Relaxed surfaces of La2W3Nb12O37 (C2/m)

Miller indices refer to the conventional cell with roughly a = 20.8 Å, b = 3.9 Å, c = 19.3 Å, beta = 108.5°. A slab's termination, or an adsorbate's site, needn't be the most stable one. Unless it was free, the lattice is the bulk crystal's, which may come from another functional.

A (001) slab (2 La, 12 Nb, 37 O and 3 W atoms, net moment 2.1 μB), relaxed in r2SCAN:
54
Lattice="3.909 0 0 -1.9545 10.3184 0 0 0 32.1325" pbc="T T F"
O 1.954 4.298 7.868
O 0 6.001 7.873
O 1.954 8.283 7.946
O 0 2.009 7.954
O 0 10.305 7.95
Nb 0 3.824 8.288
Nb 1.954 6.473 8.309
Nb 1.954 10.307 8.329
O 0 3.882 10.075
O 1.954 6.428 10.083
O 1.954 10.313 10.129
W 0 0.021 12.116
Nb 0 3.931 12.122
O 0 6.044 12.068
O 1.954 8.376 12.131
O 1.954 0.075 12.177
O 0 2.005 12.152
O 1.954 4.159 12.166
Nb 1.954 6.566 12.176
La 1.954 1.931 14.035
O 0 0.165 14.106
O 0 3.731 14.102
O 1.954 6.41 14.069
O 1.954 4.217 16.005
Nb 1.954 6.436 15.957
W 0 0 16.066
O 1.954 0 16.066
O 0 1.978 16.066
O 0 6.102 16.128
O 1.954 8.341 16.067
Nb 0 3.883 16.176
O 1.954 6.588 18.031
O 1.954 10.154 18.027
O 0 3.909 18.064
La 0 8.388 18.098
O 0 1.942 20.002
Nb 0 3.752 19.956
O 0 6.16 19.967
Nb 1.954 6.387 20.01
O 1.954 8.314 19.981
O 0 10.243 19.955
W 1.954 10.297 20.016
O 1.954 4.275 20.064
O 0 0.005 22.004
O 0 3.891 22.05
O 1.954 6.436 22.058
Nb 0 0.012 23.804
Nb 0 3.845 23.824
Nb 1.954 6.494 23.844
O 1.954 0.013 24.182
O 0 2.036 24.187
O 1.954 8.309 24.178
O 1.954 4.317 24.259
O 0 6.02 24.264

A (20-1) slab (4 La, 24 Nb, 74 O and 6 W atoms, net moment 1.9 μB), relaxed in r2SCAN:
108
Lattice="3.909 0 0 1.9545 18.7468 0 0 0 37.6031" pbc="T T F"
O 1.954 11.424 7.808
Nb 3.909 11.097 8.294
O 3.909 9.301 8.504
O 1.954 7.393 8.922
O 3.909 5.432 9.162
Nb 3.909 7.421 9.265
O 1.954 3.454 9.958
Nb 3.909 3.789 10.05
O 3.909 11.771 9.965
O 3.909 1.769 10.65
O 3.909 18.631 10.766
O 3.909 7.843 11.015
O 1.954 16.504 10.968
Nb 1.954 18.488 10.984
O 3.909 14.404 11.557
O 1.954 12.705 11.81
Nb 1.954 14.843 11.848
O 3.909 4.202 11.863
Nb 3.909 12.162 11.964
La 1.954 2.142 12.264
O 3.909 10.348 12.354
O 3.909 0.189 12.788
W 3.909 8.477 12.891
O 1.954 8.419 12.959
O 3.909 6.567 13.586
O 1.954 15.342 13.575
O 1.954 4.604 13.798
W 3.909 4.591 13.8
O 3.909 12.727 13.89
O 3.909 2.65 14.032
O 1.954 0.805 14.612
W 3.909 0.779 14.68
O 3.909 8.954 14.806
La 1.954 7.056 15.227
O 1.954 17.619 15.279
Nb 1.954 15.836 15.541
O 3.909 15.314 15.564
O 3.909 4.984 15.721
Nb 3.909 13.087 15.69
O 1.954 13.541 16.058
O 3.909 11.324 16.26
O 3.909 1.311 16.555
Nb 3.909 9.415 16.673
O 3.909 7.351 16.873
O 1.954 9.337 16.939
Nb 3.909 5.379 17.579
O 1.954 15.825 17.619
O 1.954 5.634 17.859
O 3.909 13.693 17.864
O 3.909 3.579 18.083
Nb 3.909 1.68 18.329
Nb 1.954 13.582 18.305
O 1.954 1.729 18.843
O 3.909 9.804 18.76
O 1.954 11.84 18.757
O 1.954 18.44 18.846
Nb 1.954 9.853 19.275
Nb 1.954 16.698 19.298
O 1.954 7.954 19.52
O 3.909 5.899 19.744
O 3.909 16.587 19.739
Nb 1.954 6.154 20.024
O 1.954 14.455 19.984
O 3.909 2.196 20.664
O 1.954 4.182 20.73
Nb 1.954 2.119 20.93
O 1.954 10.222 21.048
O 1.954 0.209 21.343
O 1.954 16.739 21.546
O 1.954 6.549 21.882
Nb 3.909 17.193 21.913
O 3.909 14.966 22.04
Nb 1.954 14.444 22.062
O 1.954 12.661 22.324
La 3.909 4.477 22.376
O 1.954 2.579 22.797
W 1.954 10.754 22.923
O 3.909 10.728 22.991
O 1.954 8.883 23.571
O 3.909 17.553 23.714
W 1.954 6.942 23.803
O 3.909 6.929 23.805
O 1.954 4.966 24.018
O 1.954 14.938 24.028
O 3.909 3.114 24.644
W 1.954 3.056 24.712
O 1.954 11.345 24.816
O 1.954 1.185 25.249
La 3.909 9.391 25.34
Nb 3.909 18.118 25.639
O 1.954 7.331 25.74
Nb 1.954 15.437 25.755
O 1.954 17.575 25.793
O 3.909 15.876 26.046
O 1.954 3.69 26.588
Nb 1.954 11.792 26.62
O 1.954 13.776 26.635
O 3.909 11.649 26.837
O 1.954 9.765 26.953
Nb 1.954 7.744 27.554
O 3.909 8.079 27.645
O 3.909 18.509 27.638
Nb 1.954 4.113 28.339
O 1.954 6.102 28.441
O 3.909 4.14 28.682
O 1.954 2.232 29.099
Nb 1.954 0.436 29.309
O 3.909 0.11 29.795
